Relaxed structures from a DFT study of interstitial H in amorphous In-Zn oxide (In:Zn = 2:1)

They can include metastable forms and reference structures, such as a clean host or a free molecule. Learned potentials proposed many of the starting structures, and made any amorphous part.

A periodic cell (HIn48O96Zn24, charge -1), relaxed in r2SCAN:
169
Lattice="13.0295 0 0 0 13.0295 0 0 0 13.0295" pbc="T T T"
In 8.979 6.259 0.122
O 0.334 11.755 0.147
O 0.198 2.263 0.239
O 10.995 5.33 0.305
O 9.391 2.732 0.425
O 6.84 6.259 0.559
O 0.415 6.738 0.58
In 2.211 2.274 0.695
Zn 1.753 5.315 0.773
O 10.127 7.879 0.765
O 3.24 6.637 0.924
O 8.051 9.69 0.922
O 4.307 1.954 1
Zn 2.055 11.848 1.03
In 8.014 1.325 1.14
O 5.323 10.227 1.132
In 12.107 10.394 1.13
Zn 4.808 0.053 1.325
In 12.535 0.561 1.332
In 6.473 8.309 1.254
In 1.752 8.302 1.41
H 10.32 10.359 1.54
In 7 4.405 1.555
In 10.756 3.747 1.665
O 6.795 12.596 1.65
In 11.715 6.85 1.769
O 1.649 0.591 1.881
O 2.333 3.972 1.989
O 8.93 5.079 2.163
O 12.819 8.788 2.276
O 2.302 10.288 2.253
Zn 9.339 9.092 2.408
O 11.528 2.014 2.524
O 6.749 2.449 2.451
O 12.141 11.944 2.591
Zn 4.716 2.853 2.654
In 3.929 6.373 2.844
O 5.37 4.764 2.871
O 11.898 5.035 2.908
O 7.858 7.909 3.007
O 5.083 8.123 3.037
In 4.396 10.359 2.975
O 8.904 0.542 3.094
O 4.267 12.492 3.063
O 2.105 7.344 3.354
O 10.562 7.724 3.422
In 7.616 11.828 3.481
Zn 2.669 0.439 3.566
Zn 10.689 11.783 3.734
Zn 2.284 3.813 3.896
In 9.029 6.298 3.906
O 3.398 2.245 3.97
O 9.254 10.57 4.014
Zn 1.618 10.803 4.052
O 6.206 10.46 4.247
In 10.482 1.68 4.258
In 7.325 1.845 4.389
In 12.231 8.596 4.36
O 8.934 3.062 4.584
In 6.535 8.354 4.612
O 3.576 5.412 4.718
O 1.486 12.576 4.835
In 12.148 4.737 4.933
O 3.541 10.53 4.904
In 5.587 4.942 5.087
O 7.172 6.267 5.068
In 1.774 6.478 5.226
O 6.984 12.984 5.185
O 11.2 12.988 5.164
O 12.74 6.774 5.301
O 0.779 9.575 5.296
O 5.855 2.927 5.426
O 1.23 4.363 5.418
Zn 5.205 11.773 5.525
O 10.212 5.634 5.567
Zn 13.009 0.436 5.677
Zn 4.179 1.921 5.684
O 11.467 2.947 5.667
Zn 9.307 9.802 5.938
O 11.129 9.142 6.106
O 4.112 0.134 6.307
O 7.792 8.584 6.296
In 3.075 9.202 6.341
In 9.584 3.726 6.492
Zn 2.397 12.386 6.606
O 4.978 8.332 6.698
O 1.088 1.608 6.779
In 11.28 7.024 7.027
O 2.335 7.37 7.031
O 7.735 4.318 7.15
Zn 10.667 12.592 7.133
O 9.361 1.051 7.158
O 5.441 5.474 7.192
In 1.915 3.518 7.33
In 7.54 6.395 7.294
In 12.92 10.114 7.267
O 9.186 11.236 7.287
In 7.619 12.822 7.282
Zn 6.446 9.486 7.385
O 2.043 10.599 7.449
O 5.915 11.363 7.427
O 12.587 12.219 7.385
O 3.884 2.75 7.488
O 12.687 5.411 7.749
In 5.987 3.392 7.765
O 6.373 1.338 7.993
O 9.453 6.838 8.001
In 4.125 6.737 8.132
O 12.649 8.214 8.149
Zn 4.378 0.825 8.201
O 10.165 3.763 8.45
Zn 0.995 6.651 8.527
In 0.606 0.766 8.654
O 2.642 5.232 8.659
Zn 9.947 1.842 8.793
O 2.581 13.001 8.759
In 12.111 3.864 8.998
O 7.099 9.606 9.206
O 11.863 1.666 9.32
O 1.126 3.062 9.28
Zn 2.112 10.919 9.34
In 9.069 10.706 9.405
O 6.958 6.509 9.535
O 7.698 12.439 9.48
In 5.728 11.4 9.614
O 0.287 10.422 9.726
O 6.14 3.253 9.869
O 4.197 7.865 9.868
O 10.697 12.074 9.888
In 9.301 6.895 10.036
O 10.108 9.01 10.002
O 5.024 0.36 10.141
In 6.927 1.336 10.216
In 12.265 8.59 10.255
O 0.957 7.222 10.419
O 3.643 10.974 10.402
O 9.004 1.915 10.482
In 2.629 4.105 10.483
In 6.34 8.3 10.649
O 11.295 6.743 10.704
O 0.847 0.27 10.795
Zn 2.578 8.037 10.929
In 3.077 0.145 10.975
In 6.677 4.868 10.994
O 11.642 3.78 11.09
In 12.407 11.691 11.194
In 9.519 0.042 11.347
O 8.754 5.122 11.344
In 12.53 1.875 11.386
O 4.465 4.879 11.465
O 6.028 10.514 11.484
O 3.114 2.269 11.611
Zn 9.686 3.426 11.583
O 8.247 7.815 11.663
O 8.878 11.096 11.723
In 12.57 5.637 11.861
O 1.375 4.64 12.019
O 11.762 9.775 12.112
O 7.572 0.432 12.277
In 9.667 9.276 12.264
O 11.325 0.36 12.378
Zn 4.829 2.936 12.354
O 5.27 8.134 12.441
In 4.139 10.182 12.393
Zn 4.503 6.421 12.539
O 2.383 9.071 12.546
O 6.604 3.501 12.714
O 3.593 12.291 12.904
In 7.167 11.346 12.994

A periodic cell (HIn48O96Zn24, charge -1), relaxed in HSE06:
169
Lattice="13.0295 0 0 0 13.0295 0 0 0 13.0295" pbc="T T T"
In 8.983 6.27 0.101
O 0.327 11.745 0.142
O 0.235 2.237 0.207
O 10.978 5.33 0.306
O 9.368 2.745 0.448
O 6.906 6.278 0.607
O 0.403 6.737 0.587
In 2.224 2.247 0.712
O 10.126 7.875 0.749
Zn 1.738 5.303 0.766
O 3.237 6.615 0.926
O 8.04 9.68 0.911
O 4.315 1.947 1.002
Zn 2.041 11.833 1.035
O 5.307 10.199 1.148
In 12.096 10.403 1.128
In 8.053 1.294 1.175
In 6.479 8.305 1.249
Zn 4.805 0.034 1.329
In 12.529 0.582 1.311
In 1.744 8.293 1.418
H 10.306 10.373 1.493
In 7.02 4.405 1.557
In 10.722 3.774 1.681
O 6.803 12.578 1.658
In 11.707 6.86 1.755
O 1.64 0.581 1.884
O 2.305 3.949 1.979
O 8.932 5.06 2.202
O 12.814 8.803 2.269
O 2.306 10.271 2.263
Zn 9.344 9.1 2.397
O 11.517 2.045 2.504
O 6.79 2.435 2.462
O 12.054 11.993 2.523
Zn 4.744 2.845 2.652
In 3.948 6.374 2.83
O 5.386 4.756 2.863
O 11.888 5.056 2.902
O 7.876 7.914 3.013
O 5.109 8.103 3.048
In 4.389 10.337 2.982
O 8.957 0.487 3.089
O 4.259 12.46 3.061
O 2.121 7.329 3.342
O 10.569 7.719 3.402
In 7.584 11.822 3.488
Zn 2.674 0.434 3.561
Zn 10.573 11.908 3.645
Zn 2.305 3.813 3.894
In 9.033 6.313 3.9
O 3.416 2.24 3.968
O 9.227 10.586 3.998
Zn 1.65 10.764 4.083
In 10.53 1.721 4.264
O 6.193 10.452 4.257
In 7.338 1.844 4.406
In 12.212 8.585 4.356
O 8.951 3.02 4.617
In 6.573 8.36 4.59
O 3.592 5.419 4.694
O 1.509 12.554 4.833
In 12.162 4.776 4.918
O 3.55 10.457 4.92
In 5.59 4.95 5.086
O 7.167 6.273 5.068
O 11.201 13.013 5.141
In 1.793 6.487 5.215
O 6.994 12.991 5.18
O 12.761 6.78 5.301
O 0.717 9.592 5.29
O 5.871 2.941 5.413
O 1.25 4.375 5.429
Zn 5.202 11.752 5.54
O 10.213 5.66 5.552
Zn 13.022 0.383 5.67
Zn 4.21 1.911 5.677
O 11.477 3.007 5.653
Zn 9.297 9.807 5.924
O 11.096 9.097 6.092
O 4.12 0.125 6.307
O 7.769 8.586 6.294
In 3.124 9.203 6.423
In 9.599 3.773 6.484
Zn 2.398 12.401 6.618
O 1.09 1.584 6.785
O 4.967 8.325 6.829
In 11.263 7.043 7.032
O 2.343 7.364 7.018
O 7.739 4.325 7.132
Zn 10.654 12.572 7.092
O 9.352 1.011 7.18
O 5.438 5.465 7.193
In 12.921 10.107 7.241
In 1.932 3.494 7.322
In 7.525 6.388 7.298
O 9.173 11.218 7.299
In 7.616 12.81 7.291
Zn 6.457 9.485 7.419
O 2.036 10.597 7.448
O 5.922 11.365 7.446
O 12.577 12.196 7.376
O 3.898 2.749 7.472
In 6.005 3.39 7.756
O 12.634 5.446 7.782
O 6.381 1.339 7.984
O 9.437 6.82 8.005
O 12.623 8.247 8.142
Zn 4.385 0.827 8.2
In 4.12 6.712 8.162
O 10.178 3.734 8.425
Zn 0.978 6.664 8.513
In 0.601 0.762 8.653
O 2.637 5.216 8.652
Zn 9.955 1.827 8.794
O 2.579 13.01 8.765
In 12.107 3.862 8.993
O 7.089 9.619 9.246
O 11.878 1.667 9.32
O 1.121 3.075 9.253
Zn 2.104 10.945 9.341
In 9.074 10.717 9.419
O 6.944 6.506 9.538
O 7.689 12.436 9.488
In 5.732 11.402 9.639
O 0.293 10.428 9.758
O 6.183 3.249 9.851
O 4.188 7.822 9.903
O 10.694 12.073 9.919
In 9.308 6.904 10.033
O 10.105 9.019 9.991
O 5.032 0.366 10.144
In 6.941 1.329 10.195
In 12.256 8.608 10.248
O 0.939 7.262 10.389
O 3.646 10.979 10.404
O 9.004 1.897 10.487
In 2.606 4.107 10.479
O 11.285 6.772 10.733
In 6.34 8.287 10.651
O 0.849 0.269 10.783
Zn 2.549 8.063 10.927
In 3.084 0.149 10.977
In 6.676 4.865 10.977
O 11.645 3.775 11.08
In 12.41 11.691 11.201
O 8.748 5.127 11.335
In 9.527 0.038 11.366
In 12.533 1.871 11.374
O 4.452 4.881 11.43
O 6.018 10.538 11.512
O 3.1 2.274 11.614
Zn 9.672 3.422 11.591
O 8.26 7.817 11.642
O 8.883 11.091 11.728
In 12.542 5.64 11.863
O 1.356 4.688 11.987
O 11.75 9.783 12.111
O 7.612 0.425 12.313
In 9.671 9.274 12.255
O 11.33 0.381 12.374
Zn 4.811 2.962 12.361
O 5.297 8.115 12.44
In 4.145 10.186 12.403
Zn 4.451 6.435 12.496
O 2.416 9.057 12.573
O 6.574 3.563 12.717
O 3.58 12.287 12.902
In 7.186 11.342 12.997

A periodic cell (HIn48O96Zn24, charge -1), relaxed in r2SCAN:
169
Lattice="13.0295 0 0 0 13.0295 0 0 0 13.0295" pbc="T T T"
In 7.044 11.139 0.084
O 0.52 11.776 0.088
O 0.307 2.334 0.274
O 10.973 5.401 0.301
O 8.925 3.18 0.368
O 0.428 6.725 0.553
Zn 1.711 5.238 0.721
In 2.275 2.251 0.817
O 7.336 6.325 0.806
O 3.27 6.499 0.807
O 10.265 8.084 0.782
O 8.132 9.657 1.023
In 12.409 10.318 0.994
O 4.321 1.893 1.103
O 5.331 10.095 1.11
Zn 2.157 11.899 1.129
In 12.513 0.59 1.229
In 8.414 1.122 1.237
In 6.52 8.177 1.309
Zn 4.905 0.049 1.39
In 1.819 8.197 1.406
In 7.228 4.342 1.469
O 6.839 12.55 1.593
In 10.628 3.836 1.666
In 11.75 6.839 1.78
O 1.565 0.575 1.983
O 2.388 4.009 2.007
O 11.579 11.878 2.04
O 2.311 10.229 2.244
O 11.222 1.956 2.326
O 6.889 2.342 2.344
O 12.839 8.776 2.268
O 9.005 4.873 2.543
Zn 9.325 8.976 2.491
Zn 4.84 2.889 2.659
In 3.953 6.228 2.731
O 5.521 4.734 2.838
O 12.017 4.99 2.848
O 5.068 8.025 3.003
In 4.389 10.215 2.98
O 4.229 12.356 3.039
O 7.835 7.905 3.145
O 8.959 0.389 3.239
O 2.143 7.255 3.287
O 10.574 7.645 3.428
In 7.596 11.723 3.471
Zn 2.711 0.401 3.613
Zn 10.539 11.931 3.585
O 3.422 2.223 3.909
Zn 2.301 3.801 3.913
O 9.298 10.492 3.935
In 8.981 6.288 4.015
Zn 1.733 10.684 4.114
O 6.181 10.406 4.22
In 10.518 1.746 4.279
In 7.279 1.794 4.345
In 12.173 8.588 4.359
O 3.584 5.356 4.638
In 6.463 8.317 4.696
O 8.889 2.915 4.761
O 1.531 12.497 4.845
In 12.157 4.785 4.903
O 3.553 10.342 4.957
O 11.285 12.987 5.025
In 5.57 4.945 5.07
O 7.13 6.257 5.141
O 6.933 12.924 5.137
In 1.851 6.51 5.23
O 0.61 9.671 5.237
O 12.794 6.798 5.31
O 5.823 2.918 5.372
O 1.231 4.395 5.405
Zn 5.178 11.722 5.477
Zn 4.144 1.915 5.649
O 10.235 5.614 5.616
Zn 0.037 0.379 5.659
O 11.469 3.004 5.664
Zn 9.335 9.798 5.912
O 11.101 9.077 6.144
O 4.084 0.102 6.213
O 7.901 8.558 6.287
In 9.557 3.705 6.582
O 5.26 8.309 6.568
In 3.378 9.111 6.598
Zn 2.433 12.219 6.599
O 0.957 1.68 6.755
In 11.259 7.02 7.018
Zn 10.656 12.568 6.972
O 2.453 7.31 7.064
O 9.371 0.981 7.212
O 7.703 4.37 7.178
O 5.322 5.439 7.213
In 12.916 10.076 7.214
In 7.583 12.802 7.214
In 1.844 3.51 7.307
In 7.466 6.445 7.295
O 9.166 11.24 7.262
O 12.547 12.182 7.347
O 3.814 2.717 7.449
Zn 6.628 9.509 7.397
O 5.859 11.313 7.388
O 2.058 10.429 7.456
In 5.938 3.401 7.674
O 12.589 5.412 7.788
O 6.336 1.35 7.859
O 9.439 6.78 7.998
Zn 4.288 0.801 8.108
O 12.641 8.209 8.174
O 10.077 3.557 8.545
In 4.118 6.445 8.546
Zn 0.965 6.663 8.487
In 0.597 0.747 8.605
O 2.415 5.162 8.596
O 2.495 12.883 8.567
Zn 9.979 1.581 8.942
In 12.048 3.793 8.935
O 7.106 9.684 9.251
Zn 2.073 10.934 9.318
O 11.899 1.633 9.367
O 1.096 2.976 9.353
O 6.831 6.677 9.42
O 7.56 12.463 9.421
In 9.041 10.902 9.453
In 5.645 11.389 9.579
O 4.09 8.175 9.708
O 0.23 10.502 9.737
O 6.121 3.309 9.772
O 4.922 0.365 9.976
In 6.871 1.371 9.992
In 9.266 7.099 9.964
O 10.104 9.187 9.97
O 10.565 12.257 10.099
In 12.234 8.687 10.248
O 0.874 7.231 10.436
In 2.637 4.053 10.454
O 3.556 11.048 10.456
O 8.942 1.837 10.607
O 4.304 5.421 10.63
In 6.251 8.378 10.653
O 0.97 0.336 10.766
In 6.579 5.003 10.771
Zn 2.557 8.006 10.904
In 3.102 0.15 11.019
O 11.152 6.975 10.954
O 11.627 3.875 11.054
O 8.667 5.232 11.164
In 12.432 11.861 11.162
In 12.791 2.084 11.337
Zn 9.631 3.544 11.392
O 5.923 10.487 11.491
O 8.255 7.952 11.613
O 3.181 2.297 11.663
In 9.574 0.158 11.79
In 12.591 5.743 11.778
O 8.686 11.228 11.791
O 1.332 4.625 11.944
O 6.583 1.524 12.149
O 11.693 9.979 12.107
In 9.644 9.417 12.249
O 11.574 0.534 12.307
H 7.302 2.16 12.309
Zn 4.978 2.651 12.41
In 4.052 10.183 12.413
Zn 4.6 6.086 12.503
O 5.364 7.876 12.459
O 2.365 9.012 12.548
O 5.814 4.387 12.725
In 9.162 6.418 12.93
O 3.671 12.3 12.956

A periodic cell (HIn48O96Zn24, charge -1), relaxed in HSE06:
169
Lattice="13.0295 0 0 0 13.0295 0 0 0 13.0295" pbc="T T T"
In 7.028 11.1 0.093
O 0.525 11.774 0.097
O 0.322 2.312 0.241
O 10.956 5.412 0.306
O 8.933 3.21 0.395
O 0.425 6.736 0.549
Zn 1.705 5.242 0.724
In 2.271 2.243 0.811
O 3.279 6.478 0.82
O 10.258 8.092 0.765
O 7.428 6.311 0.896
O 8.104 9.618 1.016
In 12.41 10.338 1.004
O 4.313 1.909 1.091
O 5.3 10.067 1.089
In 12.509 0.605 1.231
In 8.426 1.098 1.239
Zn 2.157 11.915 1.154
In 6.526 8.147 1.31
Zn 4.91 0.063 1.369
In 1.821 8.194 1.411
In 7.257 4.327 1.488
O 6.832 12.514 1.594
In 10.611 3.863 1.69
In 11.743 6.862 1.752
O 1.547 0.595 1.985
O 2.347 3.983 1.997
O 11.602 11.895 2.054
O 2.312 10.214 2.237
O 11.235 1.986 2.331
O 6.894 2.322 2.349
O 12.834 8.784 2.253
Zn 9.311 8.977 2.487
Zn 4.841 2.896 2.649
O 8.988 4.781 2.664
In 3.972 6.247 2.734
O 5.525 4.736 2.831
O 12.011 5.025 2.831
O 5.09 8.025 3
In 4.391 10.22 2.965
O 4.171 12.341 2.974
O 8.959 0.386 3.227
O 7.838 7.915 3.179
O 2.159 7.256 3.286
O 10.575 7.64 3.403
In 7.594 11.73 3.478
Zn 2.704 0.417 3.611
Zn 10.529 11.955 3.579
O 3.437 2.226 3.915
Zn 2.31 3.798 3.905
O 9.29 10.509 3.926
In 8.971 6.302 4.011
Zn 1.742 10.683 4.11
O 6.173 10.417 4.206
In 7.282 1.786 4.343
In 10.535 1.761 4.274
In 12.166 8.562 4.346
O 3.598 5.359 4.619
In 6.461 8.331 4.706
O 8.894 2.83 4.841
O 1.537 12.501 4.846
In 12.162 4.817 4.872
O 3.553 10.323 4.945
O 11.275 13.008 5.029
In 5.574 4.95 5.067
O 7.117 6.266 5.148
O 6.948 12.925 5.142
In 1.863 6.494 5.218
O 0.555 9.708 5.197
O 12.813 6.799 5.305
O 5.845 2.932 5.365
O 1.241 4.4 5.407
Zn 5.195 11.699 5.503
Zn 4.182 1.908 5.644
O 11.471 3.054 5.618
O 10.24 5.647 5.606
Zn 0.037 0.36 5.664
Zn 9.33 9.786 5.918
O 11.092 9.046 6.118
O 4.094 0.092 6.202
O 7.884 8.558 6.299
In 9.578 3.757 6.565
O 5.254 8.342 6.551
In 3.369 9.098 6.583
Zn 2.44 12.216 6.593
O 0.924 1.692 6.765
In 11.256 7.028 7.026
O 2.446 7.309 7.034
Zn 10.649 12.548 6.977
O 7.719 4.389 7.169
O 5.321 5.431 7.214
In 12.917 10.07 7.171
In 7.588 12.797 7.23
O 9.368 0.932 7.267
In 1.861 3.498 7.298
In 7.465 6.446 7.297
O 9.157 11.215 7.283
O 12.544 12.158 7.348
O 3.826 2.719 7.431
Zn 6.623 9.508 7.421
O 2.054 10.413 7.439
O 5.875 11.324 7.409
In 5.968 3.401 7.661
O 12.56 5.45 7.829
O 6.345 1.353 7.856
O 9.433 6.797 8.002
Zn 4.291 0.803 8.095
O 12.626 8.248 8.164
O 10.114 3.556 8.502
Zn 0.967 6.68 8.475
O 2.472 12.892 8.543
In 0.587 0.76 8.603
O 2.42 5.158 8.586
In 4.136 6.4 8.583
In 12.059 3.806 8.947
Zn 9.974 1.609 8.957
O 1.09 2.995 9.32
O 7.09 9.686 9.277
Zn 2.055 10.96 9.297
O 11.903 1.637 9.38
O 6.803 6.668 9.414
O 7.55 12.459 9.44
In 9.039 10.91 9.47
In 5.65 11.394 9.598
O 6.171 3.317 9.746
O 4.098 8.128 9.727
O 0.241 10.507 9.793
O 4.909 0.364 9.957
In 6.867 1.37 9.985
In 9.292 7.111 9.959
O 10.109 9.2 9.977
O 10.555 12.24 10.148
In 12.239 8.704 10.24
In 2.604 4.056 10.45
O 0.869 7.254 10.418
O 3.547 11.068 10.441
O 8.935 1.837 10.624
O 4.299 5.371 10.634
In 6.245 8.364 10.658
O 0.966 0.341 10.753
In 6.594 4.999 10.761
O 11.168 6.989 10.948
Zn 2.553 8 10.914
In 3.094 0.169 11.002
O 11.632 3.876 11.056
O 8.674 5.244 11.149
In 12.431 11.859 11.185
In 12.75 2.058 11.338
Zn 9.619 3.545 11.433
O 5.894 10.47 11.5
O 3.175 2.31 11.647
O 8.276 7.948 11.591
In 9.559 0.152 11.814
In 12.584 5.751 11.778
O 8.668 11.216 11.815
O 1.326 4.663 11.932
O 6.538 1.502 12.118
O 11.684 9.99 12.134
In 9.647 9.42 12.239
O 11.567 0.522 12.322
H 7.277 2.095 12.313
Zn 4.974 2.674 12.401
In 4.019 10.246 12.407
Zn 4.602 6.047 12.509
O 5.458 7.78 12.466
O 2.414 8.991 12.566
O 5.859 4.39 12.717
In 9.166 6.434 12.898
O 3.645 12.328 12.936

A periodic cell (HIn48O96Zn24, charge -1), relaxed in r2SCAN:
169
Lattice="13.0295 0 0 0 13.0295 0 0 0 13.0295" pbc="T T T"
In 7.075 11.206 0.033
O 0.306 2.317 0.219
O 0.609 11.744 0.188
O 10.978 5.387 0.276
O 8.937 3.217 0.373
O 0.424 6.713 0.552
Zn 1.718 5.24 0.733
O 7.211 6.361 0.721
In 2.268 2.268 0.783
O 3.281 6.492 0.829
O 10.234 8.052 0.785
In 8.02 1.269 0.899
O 8.151 9.705 0.983
O 4.287 1.896 1.125
O 5.351 10.116 1.106
In 12.438 10.321 1.068
Zn 4.901 0.049 1.301
In 12.533 0.613 1.256
In 6.5 8.235 1.283
Zn 2.249 11.926 1.255
In 1.821 8.177 1.403
In 7.164 4.403 1.466
O 6.808 12.545 1.611
In 10.604 3.837 1.667
In 11.733 6.836 1.77
O 1.546 0.629 2.004
O 2.375 4 2.018
O 11.574 11.903 2.035
O 11.331 2.017 2.349
O 6.824 2.405 2.312
O 12.832 8.74 2.285
O 2.297 10.168 2.268
O 8.995 5.04 2.395
Zn 9.307 9.006 2.482
Zn 4.797 2.918 2.658
In 3.954 6.245 2.764
O 5.508 4.757 2.868
O 11.973 5.01 2.856
O 4.052 12.322 2.873
O 5.053 8.051 3.003
In 4.383 10.216 2.976
O 7.809 7.924 3.105
O 8.938 0.441 3.236
O 2.126 7.228 3.3
O 10.551 7.676 3.424
In 7.601 11.769 3.463
Zn 10.482 11.993 3.539
Zn 2.684 0.452 3.634
Zn 2.299 3.801 3.921
O 9.289 10.515 3.925
O 3.435 2.237 3.953
In 8.971 6.319 3.999
Zn 1.745 10.67 4.124
In 10.502 1.763 4.231
O 6.175 10.439 4.204
In 7.339 1.796 4.279
In 12.163 8.574 4.364
O 8.9 3.033 4.627
O 3.592 5.352 4.671
In 6.458 8.33 4.676
In 12.16 4.79 4.901
O 1.529 12.49 4.85
O 3.563 10.342 4.979
O 11.284 13.007 4.998
In 5.579 4.921 5.106
O 7.13 6.262 5.143
O 6.92 12.953 5.142
In 1.847 6.494 5.245
O 0.604 9.662 5.23
O 12.791 6.795 5.325
O 5.892 2.897 5.38
O 1.226 4.383 5.414
Zn 5.203 11.689 5.513
Zn 0.033 0.375 5.646
O 11.446 3.012 5.644
O 10.229 5.652 5.597
Zn 4.23 1.898 5.657
Zn 9.334 9.823 5.892
O 11.093 9.084 6.145
O 4.1 0.084 6.2
O 7.904 8.58 6.254
In 9.549 3.757 6.494
O 5.262 8.293 6.542
In 3.374 9.078 6.606
Zn 2.451 12.191 6.582
O 0.914 1.686 6.764
Zn 10.625 12.597 6.884
In 11.252 7.027 7.034
O 2.456 7.271 7.089
O 9.348 1.022 7.152
O 7.714 4.366 7.181
O 5.335 5.402 7.249
In 12.901 10.073 7.191
In 7.566 12.829 7.227
In 1.863 3.474 7.299
In 7.459 6.443 7.306
O 9.168 11.262 7.269
Zn 6.619 9.49 7.377
O 2.044 10.4 7.443
O 5.874 11.301 7.397
O 12.503 12.168 7.351
O 3.833 2.697 7.455
In 5.981 3.365 7.733
O 12.586 5.422 7.793
O 6.343 1.334 7.939
O 9.422 6.824 8.006
Zn 4.298 0.784 8.106
O 12.642 8.222 8.172
O 10.105 3.659 8.466
Zn 0.966 6.651 8.491
O 2.481 12.857 8.527
In 0.586 0.713 8.594
O 2.407 5.09 8.618
In 4.109 6.39 8.578
Zn 9.822 1.78 8.846
In 12.063 3.777 8.921
O 7.098 9.643 9.231
O 11.79 1.484 9.342
Zn 2.105 10.916 9.295
O 1.021 2.921 9.379
O 6.843 6.639 9.442
In 8.98 10.829 9.43
O 7.584 12.441 9.428
In 5.643 11.37 9.577
H 11.041 12.923 9.599
O 4.094 8.155 9.678
O 6.173 3.257 9.837
O 0.281 10.481 9.797
O 4.903 0.33 9.952
In 9.278 7.053 9.992
O 10.124 9.196 9.994
O 10.685 12.161 10.108
In 6.857 1.305 10.188
In 12.259 8.672 10.25
O 0.899 7.214 10.423
O 3.578 11.012 10.442
In 2.646 4.008 10.478
O 8.992 1.804 10.6
O 4.311 5.401 10.638
In 6.256 8.347 10.65
O 0.998 0.312 10.757
In 6.583 4.972 10.815
O 11.189 6.951 10.91
Zn 2.573 8.006 10.899
In 3.129 0.131 11.041
O 11.615 3.826 11.029
O 8.674 5.218 11.197
In 12.774 2.039 11.298
In 12.632 11.774 11.316
Zn 9.616 3.519 11.459
O 5.957 10.478 11.481
O 8.262 7.939 11.617
O 3.221 2.279 11.658
O 8.756 11.223 11.72
In 12.59 5.709 11.78
In 9.603 0.157 11.867
O 1.346 4.618 11.953
O 11.728 9.959 12.169
O 11.625 0.438 12.297
O 6.516 1.197 12.294
In 9.662 9.399 12.256
Zn 5.093 2.519 12.434
O 5.297 7.916 12.434
In 4.073 10.149 12.407
Zn 4.604 6.082 12.516
O 2.363 9.001 12.543
O 5.786 4.339 12.74
O 3.658 12.266 12.932
In 9.119 6.387 12.997
